Relaxed surfaces of CoAl3Si2O10 (Pca21)

Miller indices refer to the conventional cell with roughly a = 15.0 Å, b = 5.8 Å, c = 7.7 Å. A slab's termination, or an adsorbate's site, needn't be the most stable one. Unless it was free, the lattice is the bulk crystal's, which may come from another functional.

A (001) slab (12 Al, 4 Co, 40 O and 8 Si atoms), relaxed in r2SCAN with the first 24 atoms held:
64
Lattice="5.8094 0 0 0 14.924 0 0 0 22.082" pbc="T T F"
O 2.936 6.68 9.671
O 2.873 14.142 9.671
O 5.781 6.601 9.879
O 0.028 14.063 9.879
Al 2.902 0.829 10.349
Al 2.908 8.291 10.349
Si 5.798 0.705 10.37
Si 0.012 8.167 10.37
O 1.524 4.638 10.811
O 4.251 4.638 10.828
O 1.558 12.1 10.828
O 4.285 12.1 10.811
O 1.356 0.91 11.271
O 4.439 0.908 11.26
O 1.37 8.37 11.26
O 4.453 8.372 11.271
Si 2.887 4.436 11.715
Al 5.796 4.56 11.736
Si 2.922 11.898 11.715
Al 0.013 12.022 11.736
O 2.905 2.87 12.207
O 2.905 10.332 12.207
O 5.765 2.948 12.415
O 0.045 10.41 12.415
O 1.516 2.805 7.084
O 4.258 2.834 7.092
O 1.552 10.296 7.092
O 4.293 10.267 7.084
Al 5.798 2.916 7.879
Si 2.88 2.998 7.889
Al 0.012 10.378 7.879
Si 2.93 10.46 7.889
O 2.904 4.631 8.416
O 2.905 12.093 8.416
O 5.764 4.615 8.547
O 0.046 12.077 8.547
O 5.799 1.7 9.156
O 2.891 2.12 9.247
Co 1.458 5.544 9.207
Al 4.318 5.505 9.243
O 0.01 9.162 9.156
O 2.918 9.582 9.247
Al 1.491 12.967 9.243
Co 4.351 13.006 9.207
Al 4.38 1.774 12.847
O 5.788 5.85 12.839
Al 1.43 9.236 12.847
O 0.021 13.312 12.839
Co 1.429 1.811 12.878
O 2.871 5.43 12.929
Co 4.38 9.273 12.878
O 2.939 12.892 12.929
O 2.938 0.884 13.541
O 2.872 8.346 13.541
O 5.795 0.897 13.67
O 0.014 8.359 13.67
Al 2.893 6.646 14.208
Si 5.788 6.727 14.197
Al 2.916 14.108 14.208
Si 0.022 14.189 14.197
O 4.422 6.535 15
O 1.354 6.561 14.996
O 1.387 13.997 15
O 4.455 14.023 14.996

A (001) slab (12 Al, 4 Co, 40 O and 8 Si atoms), relaxed in r2SCAN with the first 36 atoms held:
64
Lattice="5.8094 0 0 0 14.924 0 0 0 22.082" pbc="T T F"
O 1.516 2.805 5.834
O 4.258 2.834 5.842
O 1.552 10.296 5.842
O 4.293 10.267 5.834
Al 5.798 2.916 6.629
Si 2.88 2.998 6.639
Al 0.012 10.378 6.629
Si 2.93 10.46 6.639
O 2.904 4.631 7.166
O 2.905 12.093 7.166
O 5.764 4.615 7.297
O 0.046 12.077 7.297
O 5.799 1.7 7.906
O 0.01 9.162 7.906
O 2.891 2.12 7.997
Co 1.458 5.544 7.957
Al 4.318 5.505 7.993
O 2.918 9.582 7.997
Al 1.491 12.967 7.993
Co 4.351 13.006 7.957
O 2.936 6.68 8.421
O 2.873 14.142 8.421
O 5.781 6.601 8.629
O 0.028 14.063 8.629
Si 5.798 0.705 9.12
Al 2.902 0.829 9.099
Si 0.012 8.167 9.12
Al 2.908 8.291 9.099
O 1.524 4.638 9.561
O 4.251 4.638 9.578
O 1.558 12.1 9.578
O 4.285 12.1 9.561
O 1.356 0.91 10.021
O 4.439 0.908 10.01
O 1.37 8.37 10.01
O 4.453 8.372 10.021
Si 2.894 4.495 10.509
Al 5.79 4.613 10.547
Si 2.915 11.957 10.509
Al 0.019 12.075 10.547
O 2.92 2.952 11.084
O 2.889 10.414 11.084
O 5.74 3.003 11.269
O 0.07 10.465 11.269
Co 1.422 1.841 11.648
Al 4.372 1.803 11.614
O 5.79 5.902 11.628
Al 1.437 9.265 11.614
Co 4.388 9.303 11.648
O 0.02 13.364 11.628
O 2.876 5.539 11.672
O 2.933 13.001 11.672
O 2.931 0.915 12.306
O 2.878 8.377 12.306
O 5.789 0.926 12.439
O 0.02 8.388 12.439
Al 2.899 6.7 12.995
Si 5.791 6.771 12.989
Si 0.018 14.233 12.989
Al 2.911 14.162 12.995
O 1.36 6.603 13.784
O 4.425 6.577 13.791
O 1.384 14.039 13.791
O 4.449 14.065 13.784

A (001) slab (12 Al, 4 Co, 40 O and 8 Si atoms), relaxed in r2SCAN with the first 36 atoms held:
64
Lattice="5.8094 0 0 0 14.924 0 0 0 22.082" pbc="T T F"
O 4.422 6.535 5.832
O 1.354 6.561 5.836
O 1.387 13.997 5.832
O 4.455 14.023 5.836
Al 2.893 6.646 6.624
Si 5.788 6.727 6.635
Al 2.916 14.108 6.624
Si 0.022 14.189 6.635
O 5.795 0.897 7.162
O 0.014 8.359 7.162
O 2.938 0.884 7.291
O 2.872 8.346 7.291
O 2.871 5.43 7.903
O 2.939 12.892 7.903
Co 1.429 1.811 7.954
Al 4.38 1.774 7.985
O 5.788 5.85 7.993
Al 1.43 9.236 7.985
Co 4.38 9.273 7.954
O 0.021 13.312 7.993
O 5.765 2.948 8.417
O 0.045 10.41 8.417
O 2.905 2.87 8.625
O 2.905 10.332 8.625
Si 2.887 4.436 9.117
Al 5.796 4.56 9.096
Si 2.922 11.898 9.117
Al 0.013 12.022 9.096
O 1.356 0.91 9.561
O 4.439 0.908 9.572
O 1.37 8.37 9.572
O 4.453 8.372 9.561
O 1.524 4.638 10.021
O 4.251 4.638 10.004
O 1.558 12.1 10.004
O 4.285 12.1 10.021
Si 5.797 0.768 10.506
Al 2.9 0.887 10.543
Si 0.013 8.23 10.506
Al 2.909 8.349 10.543
O 5.766 6.689 11.083
O 0.043 14.151 11.083
O 2.966 6.741 11.267
O 2.843 14.203 11.267
O 2.892 2.179 11.622
Al 4.327 5.538 11.607
Co 1.468 5.579 11.642
O 2.918 9.641 11.622
Al 1.482 13 11.607
Co 4.341 13.041 11.642
O 5.795 1.817 11.666
O 0.014 9.279 11.666
O 5.772 4.651 12.3
O 0.038 12.113 12.3
O 2.91 4.664 12.436
O 2.899 12.126 12.436
Si 2.883 3.047 12.984
Al 5.802 2.975 12.99
Al 0.007 10.437 12.99
Si 2.926 10.509 12.984
O 1.519 2.849 13.787
O 4.262 2.88 13.778
O 1.547 10.342 13.778
O 4.291 10.311 13.787

A (001) slab with H added as an adsorbate (12 Al, 4 Co, 1 H, 40 O and 8 Si atoms, net moment 0.5 μB), relaxed in r2SCAN with the first 36 atoms held:
65
Lattice="5.8094 0 0 0 14.924 0 0 0 22.082" pbc="T T F"
O 4.422 6.535 5.832
O 1.354 6.561 5.836
O 1.387 13.997 5.832
O 4.455 14.023 5.836
Al 2.893 6.646 6.624
Si 5.788 6.727 6.635
Al 2.916 14.108 6.624
Si 0.022 14.189 6.635
O 5.795 0.897 7.162
O 0.014 8.359 7.162
O 2.938 0.884 7.291
O 2.872 8.346 7.291
O 2.871 5.43 7.903
O 2.939 12.892 7.903
Co 1.429 1.811 7.954
Al 4.38 1.774 7.985
O 5.788 5.85 7.993
Al 1.43 9.236 7.985
Co 4.38 9.273 7.954
O 0.021 13.312 7.993
O 5.765 2.948 8.417
O 0.045 10.41 8.417
O 2.905 2.87 8.625
O 2.905 10.332 8.625
Si 2.887 4.436 9.117
Al 5.796 4.56 9.096
Si 2.922 11.898 9.117
Al 0.013 12.022 9.096
O 1.356 0.91 9.561
O 4.439 0.908 9.572
O 1.37 8.37 9.572
O 4.453 8.372 9.561
O 1.524 4.638 10.021
O 4.251 4.638 10.004
O 1.558 12.1 10.004
O 4.285 12.1 10.021
Si 5.807 0.756 10.495
Al 2.895 0.857 10.524
Si 5.809 8.278 10.514
Al 2.919 8.381 10.555
O 5.707 6.782 11.17
O 0.073 14.194 11.154
O 3.003 6.816 11.361
O 2.831 14.236 11.35
O 5.792 1.856 11.634
O 2.971 2.15 11.649
Al 4.329 5.608 11.611
O 0.016 9.394 11.614
O 2.906 9.692 11.622
Al 1.487 12.99 11.639
Co 1.457 5.676 11.754
Co 4.342 13.081 11.766
O 5.678 4.68 12.416
O 0.06 12.158 12.409
O 2.843 12.142 12.546
O 3.031 4.653 12.557
Al 0.047 3.02 12.883
Si 2.844 3.085 12.914
Al 0.002 10.447 13.011
Si 2.903 10.506 13.014
O 4.27 2.7 13.842
O 1.525 2.847 13.788
O 1.532 10.268 13.818
O 4.28 10.302 13.808
H 4.227 2.965 14.768

A (001) slab with H added as an adsorbate (12 Al, 4 Co, 1 H, 40 O and 8 Si atoms, net moment 5 μB), relaxed in r2SCAN with the first 36 atoms held:
65
Lattice="5.8094 0 0 0 14.924 0 0 0 22.082" pbc="T T F"
O 1.516 2.805 5.834
O 4.258 2.834 5.842
O 1.552 10.296 5.842
O 4.293 10.267 5.834
Al 5.798 2.916 6.629
Si 2.88 2.998 6.639
Al 0.012 10.378 6.629
Si 2.93 10.46 6.639
O 2.904 4.631 7.166
O 2.905 12.093 7.166
O 5.764 4.615 7.297
O 0.046 12.077 7.297
O 5.799 1.7 7.906
O 0.01 9.162 7.906
O 2.891 2.12 7.997
Co 1.458 5.544 7.957
Al 4.318 5.505 7.993
O 2.918 9.582 7.997
Al 1.491 12.967 7.993
Co 4.351 13.006 7.957
O 2.936 6.68 8.421
O 2.873 14.142 8.421
O 5.781 6.601 8.629
O 0.028 14.063 8.629
Si 5.798 0.705 9.12
Al 2.902 0.829 9.099
Si 0.012 8.167 9.12
Al 2.908 8.291 9.099
O 1.524 4.638 9.561
O 4.251 4.638 9.578
O 1.558 12.1 9.578
O 4.285 12.1 9.561
O 1.356 0.91 10.021
O 4.439 0.908 10.01
O 1.37 8.37 10.01
O 4.453 8.372 10.021
Si 2.898 4.54 10.517
Si 2.919 11.948 10.5
Al 0.014 12.046 10.527
Al 5.786 4.643 10.561
O 2.984 3.045 11.174
O 2.855 10.461 11.159
O 5.694 3.081 11.369
O 0.086 10.501 11.353
Al 4.368 1.875 11.62
O 2.879 5.657 11.618
O 5.806 5.957 11.624
Al 1.433 9.258 11.646
O 2.933 13.048 11.639
O 5.752 13.34 11.65
Co 1.43 1.937 11.76
Co 4.386 9.345 11.767
O 3.025 0.944 12.427
O 2.858 8.424 12.414
O 0.073 8.407 12.546
O 5.668 0.913 12.563
Al 2.853 14.209 12.893
Si 0.056 14.271 12.919
Al 2.907 6.712 13.013
Si 0.006 6.772 13.016
O 1.376 6.535 13.821
O 4.438 6.569 13.81
O 4.441 13.88 13.845
O 1.373 14.032 13.795
H 4.488 14.101 14.782

A (001) slab with H added as an adsorbate (12 Al, 4 Co, 1 H, 40 O and 8 Si atoms, net moment 5 μB), relaxed in r2SCAN with the first 36 atoms held:
65
Lattice="5.8094 0 0 0 14.924 0 0 0 22.082" pbc="T T F"
O 4.422 6.535 5.832
O 1.354 6.561 5.836
O 1.387 13.997 5.832
O 4.455 14.023 5.836
Al 2.893 6.646 6.624
Si 5.788 6.727 6.635
Al 2.916 14.108 6.624
Si 0.022 14.189 6.635
O 5.795 0.897 7.162
O 0.014 8.359 7.162
O 2.938 0.884 7.291
O 2.872 8.346 7.291
O 2.871 5.43 7.903
O 2.939 12.892 7.903
Co 1.429 1.811 7.954
Al 4.38 1.774 7.985
O 5.788 5.85 7.993
Al 1.43 9.236 7.985
Co 4.38 9.273 7.954
O 0.021 13.312 7.993
O 5.765 2.948 8.417
O 0.045 10.41 8.417
O 2.905 2.87 8.625
O 2.905 10.332 8.625
Si 2.887 4.436 9.117
Al 5.796 4.56 9.096
Si 2.922 11.898 9.117
Al 0.013 12.022 9.096
O 1.356 0.91 9.561
O 4.439 0.908 9.572
O 1.37 8.37 9.572
O 4.453 8.372 9.561
O 1.524 4.638 10.021
O 4.251 4.638 10.004
O 1.558 12.1 10.004
O 4.285 12.1 10.021
Si 5.807 0.758 10.498
Al 2.895 0.861 10.524
Si 0 8.277 10.513
Al 2.919 8.38 10.555
O 5.71 6.779 11.168
O 0.073 14.193 11.152
O 3.004 6.814 11.359
O 2.831 14.238 11.354
O 5.787 1.848 11.648
O 2.949 2.154 11.646
Al 4.333 5.607 11.61
O 0.014 9.392 11.614
O 2.904 9.691 11.622
Al 1.486 12.99 11.638
Co 1.461 5.674 11.755
Co 4.343 13.078 11.763
O 5.681 4.675 12.41
O 0.061 12.158 12.411
O 2.843 12.142 12.545
O 3.041 4.65 12.554
Al 0.051 3.024 12.895
Si 2.845 3.089 12.918
Al 0.002 10.446 13.011
Si 2.902 10.506 13.014
O 1.531 2.826 13.791
O 1.532 10.269 13.818
O 4.279 10.306 13.807
O 4.272 2.752 13.858
H 4.189 2.046 14.507

A (001) slab with H added as an adsorbate (12 Al, 4 Co, 1 H, 40 O and 8 Si atoms, net moment 0.5 μB), relaxed in r2SCAN with the first 36 atoms held:
65
Lattice="5.8094 0 0 0 14.924 0 0 0 22.082" pbc="T T F"
O 1.516 2.805 5.834
O 4.258 2.834 5.842
O 1.552 10.296 5.842
O 4.293 10.267 5.834
Al 5.798 2.916 6.629
Si 2.88 2.998 6.639
Al 0.012 10.378 6.629
Si 2.93 10.46 6.639
O 2.904 4.631 7.166
O 2.905 12.093 7.166
O 5.764 4.615 7.297
O 0.046 12.077 7.297
O 5.799 1.7 7.906
O 0.01 9.162 7.906
O 2.891 2.12 7.997
Co 1.458 5.544 7.957
Al 4.318 5.505 7.993
O 2.918 9.582 7.997
Al 1.491 12.967 7.993
Co 4.351 13.006 7.957
O 2.936 6.68 8.421
O 2.873 14.142 8.421
O 5.781 6.601 8.629
O 0.028 14.063 8.629
Si 5.798 0.705 9.12
Al 2.902 0.829 9.099
Si 0.012 8.167 9.12
Al 2.908 8.291 9.099
O 1.524 4.638 9.561
O 4.251 4.638 9.578
O 1.558 12.1 9.578
O 4.285 12.1 9.561
O 1.356 0.91 10.021
O 4.439 0.908 10.01
O 1.37 8.37 10.01
O 4.453 8.372 10.021
Si 2.891 4.486 10.501
Al 5.795 4.588 10.528
Si 2.912 12.003 10.517
Al 0.023 12.104 10.561
O 2.956 2.995 11.154
O 2.827 10.508 11.176
O 5.724 3.042 11.357
O 0.115 10.542 11.367
Al 4.377 1.796 11.645
O 0.038 5.885 11.644
Al 1.445 9.337 11.62
O 2.931 13.122 11.615
O 0.004 13.419 11.624
O 2.871 5.574 11.651
Co 1.424 1.881 11.765
Co 4.381 9.397 11.76
O 2.954 0.963 12.416
O 2.787 8.4 12.418
O 5.737 0.945 12.546
O 0.151 8.375 12.561
Al 2.959 6.748 12.9
Si 5.754 6.816 12.92
Al 2.904 14.174 13.014
Si 5.804 14.233 13.015
O 4.441 6.55 13.793
O 1.372 14.034 13.809
O 4.434 13.998 13.82
O 1.37 6.473 13.859
H 1.28 5.793 14.534

A (001) slab (12 Al, 4 Co, 40 O and 8 Si atoms), relaxed in HSE06+D4 with the first 36 atoms held:
64
Lattice="5.8094 0 0 0 14.924 0 0 0 22.082" pbc="T T F"
O 4.422 6.535 5.832
O 1.354 6.561 5.836
O 1.387 13.997 5.832
O 4.455 14.023 5.836
Al 2.893 6.646 6.624
Si 5.788 6.727 6.635
Al 2.916 14.108 6.624
Si 0.022 14.189 6.635
O 5.795 0.897 7.162
O 0.014 8.359 7.162
O 2.938 0.884 7.291
O 2.872 8.346 7.291
O 2.871 5.43 7.903
O 2.939 12.892 7.903
Co 1.429 1.811 7.954
Al 4.38 1.774 7.985
O 5.788 5.85 7.993
Al 1.43 9.236 7.985
Co 4.38 9.273 7.954
O 0.021 13.312 7.993
O 5.765 2.948 8.417
O 0.045 10.41 8.417
O 2.905 2.87 8.625
O 2.905 10.332 8.625
Si 2.887 4.436 9.117
Al 5.796 4.56 9.096
Si 2.922 11.898 9.117
Al 0.013 12.022 9.096
O 1.356 0.91 9.561
O 4.439 0.908 9.572
O 1.37 8.37 9.572
O 4.453 8.372 9.561
O 1.524 4.638 10.021
O 4.251 4.638 10.004
O 1.558 12.1 10.004
O 4.285 12.1 10.021
Si 5.797 0.769 10.5
Al 2.9 0.884 10.535
Si 0.012 8.231 10.5
Al 2.91 8.346 10.535
O 5.773 6.692 11.078
O 0.037 14.154 11.078
O 2.958 6.738 11.255
O 2.851 14.2 11.255
O 2.891 2.181 11.6
Al 4.327 5.545 11.594
Co 1.467 5.585 11.626
O 2.918 9.643 11.6
Al 1.483 13.007 11.594
Co 4.342 13.047 11.626
O 5.795 1.82 11.65
O 0.015 9.282 11.65
O 5.777 4.662 12.269
O 0.032 12.124 12.269
O 2.904 4.671 12.403
O 2.906 12.133 12.403
Al 5.799 2.986 12.961
Si 2.883 3.055 12.953
Al 0.011 10.448 12.961
Si 2.927 10.517 12.953
O 4.26 2.888 13.745
O 1.549 10.35 13.745
O 1.517 2.862 13.753
O 4.292 10.324 13.753

A (001) slab with H added as an adsorbate (12 Al, 4 Co, 1 H, 40 O and 8 Si atoms, net moment 1 μB), relaxed in HSE06+D4 with the first 36 atoms held:
65
Lattice="5.8094 0 0 0 14.924 0 0 0 22.082" pbc="T T F"
O 4.422 6.535 5.832
O 1.354 6.561 5.836
O 1.387 13.997 5.832
O 4.455 14.023 5.836
Al 2.893 6.646 6.624
Si 5.788 6.727 6.635
Al 2.916 14.108 6.624
Si 0.022 14.189 6.635
O 5.795 0.897 7.162
O 0.014 8.359 7.162
O 2.938 0.884 7.291
O 2.872 8.346 7.291
O 2.871 5.43 7.903
O 2.939 12.892 7.903
Co 1.429 1.811 7.954
Al 4.38 1.774 7.985
O 5.788 5.85 7.993
Al 1.43 9.236 7.985
Co 4.38 9.273 7.954
O 0.021 13.312 7.993
O 5.765 2.948 8.417
O 0.045 10.41 8.417
O 2.905 2.87 8.625
O 2.905 10.332 8.625
Si 2.887 4.436 9.117
Al 5.796 4.56 9.096
Si 2.922 11.898 9.117
Al 0.013 12.022 9.096
O 1.356 0.91 9.561
O 4.439 0.908 9.572
O 1.37 8.37 9.572
O 4.453 8.372 9.561
O 1.524 4.638 10.021
O 4.251 4.638 10.004
O 1.558 12.1 10.004
O 4.285 12.1 10.021
Si 5.804 0.773 10.486
Al 2.898 0.879 10.507
Si 5.806 8.27 10.506
Al 2.925 8.365 10.553
O 0.049 14.192 11.13
O 5.694 6.8 11.172
O 2.861 14.232 11.311
O 3.033 6.839 11.38
O 5.795 1.843 11.637
O 2.97 2.138 11.644
Al 4.33 5.614 11.618
O 0.023 9.421 11.574
O 2.909 9.721 11.574
Al 1.491 13.004 11.606
Co 4.349 13.112 11.726
Co 1.459 5.686 11.766
O 5.652 4.668 12.418
O 0.029 12.194 12.366
O 2.891 12.179 12.489
O 3.044 4.636 12.562
Al 0.042 3.029 12.875
Si 2.847 3.082 12.906
Al 0.003 10.462 12.958
Si 2.919 10.527 12.957
O 4.267 2.667 13.831
O 1.523 2.827 13.766
O 4.286 10.329 13.762
O 1.54 10.35 13.753
H 4.227 2.927 14.756
